Relaxed structures from a DFT study of Mo substituting for Al at the Σ5 (310)[001] symmetric tilt grain boundary in CsCl-type RhAl

They can include metastable forms and reference structures, such as a clean host or a free molecule. Learned potentials proposed many of the starting structures, and made any amorphous part.

A slab (Al77MoRh78), relaxed in r2SCAN with the first 24 atoms held:
156
Lattice="8.9356 0 0 0 9.419 0 0 0 38.47" pbc="T T F"
Al 1.491 3.22 15.878
Al 4.47 3.22 15.878
Al 7.448 3.22 15.878
Rh 0.002 1.298 16.538
Rh 2.98 1.298 16.538
Rh 5.959 1.298 16.538
Al 1.491 6.065 16.52
Al 4.47 6.065 16.52
Al 7.448 6.065 16.52
Rh 0.002 4.334 17.822
Rh 2.98 4.334 17.822
Rh 5.959 4.334 17.822
Al 1.491 8.882 17.813
Al 4.47 8.882 17.813
Al 7.448 8.882 17.813
Rh 0.002 1.294 19.109
Rh 2.98 1.294 19.109
Rh 5.959 1.294 19.109
Al 1.491 6.041 19.126
Al 4.47 6.041 19.126
Al 7.448 6.041 19.126
Al 1.491 3.213 19.758
Al 4.47 3.213 19.758
Al 7.448 3.213 19.758
Al 1.492 3.184 6.505
Al 4.47 3.184 6.505
Al 7.449 3.184 6.505
Rh 0.002 1.374 7.34
Rh 2.981 1.373 7.34
Rh 5.959 1.374 7.34
Al 1.491 8.889 8.112
Al 4.47 8.889 8.112
Al 7.448 8.889 8.112
Rh 0.003 4.237 8.197
Rh 2.981 4.237 8.197
Rh 5.96 4.237 8.197
Al 1.491 2.373 9.12
Al 4.47 2.373 9.12
Al 7.448 2.373 9.12
Rh 0.001 7.11 9.132
Rh 2.98 7.11 9.132
Rh 5.958 7.11 9.132
Al 1.491 5.227 9.981
Al 4.47 5.227 9.981
Al 7.448 5.227 9.981
Rh 0.002 0.483 10.088
Rh 2.98 0.483 10.088
Rh 5.959 0.483 10.088
Al 1.491 7.981 10.945
Al 4.469 7.981 10.945
Al 7.448 7.981 10.945
Rh 0.002 3.31 11.009
Rh 2.981 3.31 11.009
Rh 5.959 3.31 11.009
Al 1.491 1.413 11.939
Al 4.469 1.413 11.939
Al 7.448 1.413 11.939
Rh 0.002 6.096 11.976
Rh 2.98 6.096 11.976
Rh 5.959 6.096 11.976
Al 1.491 4.203 12.872
Al 4.47 4.203 12.871
Al 7.448 4.203 12.871
Rh 0.002 8.922 12.861
Rh 2.98 8.922 12.861
Rh 5.959 8.922 12.861
Rh 0.002 2.343 13.819
Rh 2.98 2.343 13.819
Rh 5.959 2.344 13.819
Al 1.491 7.047 13.833
Al 4.47 7.047 13.833
Al 7.448 7.047 13.833
Al 1.491 0.436 14.751
Al 4.47 0.436 14.751
Al 7.448 0.436 14.75
Rh 0.002 5.09 14.782
Rh 2.98 5.09 14.782
Rh 5.959 5.09 14.782
Rh 0.002 7.951 15.736
Rh 2.981 7.951 15.736
Rh 5.959 7.951 15.735
Rh 0.001 7.935 19.904
Rh 2.979 7.935 19.905
Rh 5.958 7.934 19.905
Al 1.491 0.421 20.874
Al 4.47 0.421 20.874
Al 7.448 0.421 20.874
Rh 0.001 5.08 20.887
Rh 2.98 5.079 20.887
Rh 5.958 5.08 20.888
Rh 0.001 2.323 21.838
Rh 2.98 2.323 21.838
Rh 5.958 2.323 21.836
Al 1.491 7.028 21.797
Al 4.47 7.028 21.798
Al 7.447 7.028 21.798
Al 1.491 4.177 22.77
Al 4.469 4.177 22.772
Al 7.449 4.177 22.772
Rh 0.002 8.908 22.782
Rh 2.981 8.909 22.782
Rh 5.959 8.91 22.782
Al 1.491 1.389 23.69
Al 4.47 1.39 23.689
Al 7.448 1.39 23.689
Rh 0.003 6.086 23.703
Rh 2.979 6.086 23.703
Rh 5.959 6.085 23.704
Rh 0.004 3.265 24.659
Rh 2.979 3.265 24.659
Rh 5.959 3.264 24.659
Al 1.491 7.977 24.655
Al 4.469 7.975 24.653
Al 7.449 7.975 24.653
Rh 0 0.459 25.591
Rh 2.982 0.459 25.592
Rh 5.959 0.457 25.595
Al 1.491 5.154 25.607
Al 4.464 5.151 25.607
Al 7.455 5.151 25.607
Rh 0.001 7.049 26.532
Rh 2.982 7.049 26.533
Rh 5.959 7.046 26.525
Al 1.492 2.332 26.571
Al 4.471 2.337 26.56
Al 7.447 2.337 26.559
Rh 0.012 4.196 27.462
Rh 2.971 4.196 27.462
Rh 5.959 4.204 27.451
Al 1.492 8.97 27.485
Al 4.47 8.967 27.482
Al 7.449 8.967 27.481
Al 1.491 6.104 28.43
Al 4.466 6.094 28.418
Al 7.452 6.093 28.419
Rh 2.989 1.433 28.474
Rh 8.93 1.432 28.474
Rh 5.96 1.455 28.494
Rh 5.96 8.013 29.274
Rh 0.014 8.052 29.309
Rh 2.968 8.053 29.31
Al 4.448 3.325 29.467
Al 7.47 3.325 29.466
Al 1.492 3.249 29.619
Rh 0.01 5.224 30.205
Rh 2.973 5.224 30.204
Rh 5.959 5.192 30.19
Al 4.494 0.459 30.336
Al 7.425 0.459 30.336
Mo 1.491 0.467 30.534
Al 4.493 6.931 31.212
Al 7.425 6.93 31.213
Al 1.492 6.973 31.274
Rh 3.059 8.803 32.039
Rh 5.959 8.773 31.977
Rh 8.859 8.802 32.039

A slab (Al77MoRh78), relaxed in r2SCAN with the first 24 atoms held:
156
Lattice="8.9356 0 0 0 9.419 0 0 0 38.47" pbc="T T F"
Al 1.491 3.22 15.878
Al 4.47 3.22 15.878
Al 7.448 3.22 15.878
Rh 0.002 1.298 16.538
Rh 2.98 1.298 16.538
Rh 5.959 1.298 16.538
Al 1.491 6.065 16.52
Al 4.47 6.065 16.52
Al 7.448 6.065 16.52
Rh 0.002 4.334 17.822
Rh 2.98 4.334 17.822
Rh 5.959 4.334 17.822
Al 1.491 8.882 17.813
Al 4.47 8.882 17.813
Al 7.448 8.882 17.813
Rh 0.002 1.294 19.109
Rh 2.98 1.294 19.109
Rh 5.959 1.294 19.109
Al 1.491 6.041 19.126
Al 4.47 6.041 19.126
Al 7.448 6.041 19.126
Al 1.491 3.213 19.758
Al 4.47 3.213 19.758
Al 7.448 3.213 19.758
Al 1.492 3.246 6.511
Al 4.483 3.219 6.489
Al 7.436 3.218 6.488
Rh 0.006 1.406 7.324
Rh 2.977 1.406 7.325
Rh 5.959 1.389 7.323
Al 4.471 8.871 8.03
Al 7.447 8.872 8.029
Mo 1.491 8.898 8.11
Rh 5.96 4.242 8.19
Rh 2.993 4.267 8.198
Rh 8.927 4.267 8.197
Al 1.492 2.412 9.113
Al 4.484 2.389 9.114
Al 7.435 2.389 9.113
Rh 0.013 7.107 9.116
Rh 2.969 7.107 9.117
Rh 5.959 7.117 9.117
Rh 0.003 0.475 10.043
Rh 2.98 0.475 10.044
Al 1.491 5.212 10
Al 4.49 5.22 9.991
Al 7.429 5.22 9.991
Rh 5.959 0.488 10.074
Al 4.483 7.983 10.94
Al 7.434 7.983 10.94
Rh 2.985 3.304 11.01
Rh 5.959 3.31 11.015
Rh 8.934 3.303 11.01
Al 1.491 7.974 10.966
Al 1.491 1.409 11.929
Al 4.482 1.415 11.948
Al 7.435 1.415 11.948
Rh 2.987 6.092 11.967
Rh 5.959 6.099 11.976
Rh 8.931 6.092 11.966
Rh 2.984 8.925 12.847
Rh 8.934 8.925 12.847
Al 1.491 4.201 12.874
Al 4.471 4.202 12.879
Al 7.447 4.202 12.879
Rh 5.959 8.923 12.859
Rh 0.003 2.34 13.815
Rh 2.979 2.34 13.815
Rh 5.958 2.344 13.826
Al 1.491 7.046 13.831
Al 4.468 7.048 13.836
Al 7.449 7.048 13.836
Al 1.491 0.436 14.75
Al 4.469 0.435 14.754
Al 7.448 0.434 14.754
Rh 0.003 5.09 14.779
Rh 2.979 5.09 14.779
Rh 5.959 5.093 14.781
Rh 5.959 7.95 15.734
Rh 0.004 7.951 15.73
Rh 2.978 7.951 15.73
Rh 0.001 7.934 19.901
Rh 2.98 7.934 19.901
Rh 5.958 7.935 19.904
Al 1.491 0.421 20.873
Al 4.47 0.422 20.874
Al 7.447 0.422 20.874
Rh 0.001 5.079 20.887
Rh 2.98 5.079 20.886
Rh 5.958 5.08 20.887
Rh 0.002 2.322 21.837
Rh 2.98 2.323 21.837
Rh 5.958 2.323 21.838
Al 1.491 7.028 21.794
Al 4.47 7.028 21.795
Al 7.447 7.028 21.795
Al 1.491 4.175 22.772
Al 4.47 4.175 22.772
Al 7.448 4.175 22.772
Rh 0.002 8.909 22.78
Rh 2.98 8.909 22.78
Rh 5.959 8.91 22.782
Al 1.491 1.39 23.69
Al 4.469 1.391 23.69
Al 7.448 1.391 23.69
Rh 0.002 6.085 23.698
Rh 2.981 6.085 23.698
Rh 5.959 6.085 23.699
Al 1.491 7.977 24.649
Al 4.47 7.977 24.649
Al 7.448 7.977 24.649
Rh 0.002 3.262 24.662
Rh 2.981 3.262 24.662
Rh 5.959 3.262 24.662
Rh 0.002 0.459 25.595
Rh 2.98 0.459 25.595
Rh 5.959 0.46 25.596
Al 1.491 5.153 25.598
Al 4.47 5.153 25.598
Al 7.448 5.153 25.598
Rh 0.002 7.049 26.519
Rh 2.98 7.049 26.519
Rh 5.959 7.049 26.519
Al 1.491 2.33 26.576
Al 4.47 2.33 26.576
Al 7.448 2.33 26.576
Rh 0.002 4.204 27.451
Rh 2.98 4.204 27.451
Rh 5.959 4.204 27.452
Al 1.491 8.97 27.481
Al 4.47 8.97 27.481
Al 7.448 8.97 27.481
Al 1.491 6.104 28.411
Al 4.469 6.104 28.411
Al 7.448 6.104 28.411
Rh 0.003 1.449 28.512
Rh 2.981 1.449 28.512
Rh 5.96 1.449 28.513
Rh 0.002 8.019 29.274
Rh 2.981 8.019 29.274
Rh 5.959 8.019 29.275
Al 1.491 3.329 29.484
Al 4.47 3.329 29.484
Al 7.448 3.329 29.484
Rh 0.001 5.222 30.193
Rh 2.98 5.222 30.193
Rh 5.958 5.222 30.193
Al 1.491 0.412 30.344
Al 4.47 0.412 30.344
Al 7.448 0.412 30.344
Al 1.491 6.962 31.217
Al 4.47 6.962 31.218
Al 7.448 6.962 31.218
Rh 0.002 8.767 31.982
Rh 2.981 8.767 31.982
Rh 5.959 8.767 31.982

A slab (Al77MoRh78, net moment 2.4 μB), relaxed in r2SCAN with the first 24 atoms held:
156
Lattice="8.9356 0 0 0 9.419 0 0 0 38.47" pbc="T T F"
Al 1.491 3.22 15.878
Al 4.47 3.22 15.878
Al 7.448 3.22 15.878
Rh 0.002 1.298 16.538
Rh 2.98 1.298 16.538
Rh 5.959 1.298 16.538
Al 1.491 6.065 16.52
Al 4.47 6.065 16.52
Al 7.448 6.065 16.52
Rh 0.002 4.334 17.822
Rh 2.98 4.334 17.822
Rh 5.959 4.334 17.822
Al 1.491 8.882 17.813
Al 4.47 8.882 17.813
Al 7.448 8.882 17.813
Rh 0.002 1.294 19.109
Rh 2.98 1.294 19.109
Rh 5.959 1.294 19.109
Al 1.491 6.041 19.126
Al 4.47 6.041 19.126
Al 7.448 6.041 19.126
Al 1.491 3.213 19.758
Al 4.47 3.213 19.758
Al 7.448 3.213 19.758
Al 1.492 3.184 6.507
Al 4.47 3.184 6.507
Al 7.449 3.184 6.507
Rh 0.002 1.374 7.342
Rh 2.981 1.374 7.342
Rh 5.959 1.374 7.342
Al 1.491 8.89 8.114
Al 4.47 8.89 8.114
Al 7.448 8.89 8.114
Rh 0.003 4.237 8.2
Rh 2.981 4.237 8.2
Rh 5.96 4.237 8.2
Al 1.491 2.373 9.122
Al 4.47 2.374 9.122
Al 7.448 2.374 9.122
Rh 0.001 7.11 9.134
Rh 2.979 7.11 9.134
Rh 5.958 7.11 9.134
Al 1.491 5.227 9.983
Al 4.47 5.227 9.983
Al 7.448 5.227 9.983
Rh 0.002 0.483 10.089
Rh 2.98 0.483 10.089
Rh 5.959 0.483 10.089
Al 1.491 7.981 10.946
Al 4.469 7.981 10.946
Al 7.448 7.981 10.946
Rh 0.002 3.311 11.011
Rh 2.981 3.311 11.011
Rh 5.959 3.311 11.011
Al 1.491 1.412 11.94
Al 4.469 1.413 11.94
Al 7.448 1.413 11.94
Rh 0.002 6.096 11.978
Rh 2.98 6.096 11.978
Rh 5.959 6.096 11.978
Al 1.491 4.203 12.873
Al 4.47 4.203 12.873
Al 7.448 4.203 12.873
Rh 0.002 8.922 12.862
Rh 2.98 8.922 12.862
Rh 5.958 8.922 12.862
Rh 0.001 2.344 13.82
Rh 2.98 2.344 13.82
Rh 5.958 2.344 13.82
Al 1.491 7.047 13.834
Al 4.47 7.047 13.834
Al 7.448 7.047 13.834
Al 1.491 0.436 14.751
Al 4.47 0.436 14.751
Al 7.448 0.436 14.751
Rh 0.002 5.09 14.783
Rh 2.98 5.09 14.783
Rh 5.959 5.09 14.783
Rh 0.002 7.951 15.736
Rh 2.981 7.951 15.736
Rh 5.959 7.951 15.736
Rh 0.001 7.935 19.904
Rh 2.98 7.935 19.904
Rh 5.958 7.934 19.904
Al 1.491 0.421 20.874
Al 4.47 0.421 20.874
Al 7.448 0.421 20.874
Rh 0.001 5.079 20.886
Rh 2.98 5.079 20.886
Rh 5.958 5.08 20.887
Rh 0.001 2.323 21.837
Rh 2.98 2.323 21.837
Rh 5.958 2.324 21.837
Al 1.491 7.028 21.796
Al 4.47 7.028 21.797
Al 7.448 7.028 21.797
Al 1.491 4.177 22.769
Al 4.469 4.177 22.771
Al 7.448 4.177 22.771
Rh 0.002 8.909 22.781
Rh 2.981 8.909 22.781
Rh 5.959 8.91 22.782
Al 1.491 1.389 23.69
Al 4.47 1.39 23.69
Al 7.448 1.39 23.69
Rh 0.003 6.086 23.7
Rh 2.98 6.086 23.701
Rh 5.959 6.085 23.701
Rh 0.004 3.264 24.658
Rh 2.979 3.265 24.658
Rh 5.959 3.264 24.659
Al 1.491 7.978 24.653
Al 4.469 7.976 24.652
Al 7.449 7.976 24.651
Rh 0.001 0.458 25.591
Rh 2.982 0.458 25.592
Rh 5.959 0.457 25.596
Al 1.491 5.155 25.602
Al 4.466 5.152 25.602
Al 7.453 5.152 25.602
Rh 5.959 7.046 26.522
Rh 0.002 7.05 26.529
Rh 2.981 7.05 26.53
Al 1.491 2.33 26.57
Al 4.471 2.336 26.562
Al 7.447 2.336 26.562
Rh 5.959 4.204 27.45
Rh 0.009 4.201 27.454
Rh 2.974 4.201 27.454
Al 1.492 8.971 27.494
Al 4.468 8.966 27.482
Al 7.451 8.965 27.481
Al 1.491 6.108 28.429
Al 4.464 6.098 28.415
Al 7.454 6.098 28.415
Rh 2.991 1.437 28.474
Rh 8.929 1.436 28.474
Rh 5.96 1.45 28.499
Rh 0.01 8.045 29.309
Rh 2.973 8.046 29.309
Rh 5.96 8.013 29.272
Al 4.45 3.317 29.467
Al 7.468 3.318 29.466
Al 1.491 3.271 29.554
Rh 0.007 5.216 30.199
Rh 2.975 5.216 30.199
Rh 5.959 5.188 30.182
Al 4.482 0.442 30.339
Al 7.436 0.443 30.339
Mo 1.491 0.483 30.564
Al 4.499 6.925 31.205
Al 7.42 6.924 31.205
Al 1.491 6.959 31.265
Rh 5.96 8.765 31.981
Rh 3.057 8.76 32.052
Rh 8.862 8.761 32.052
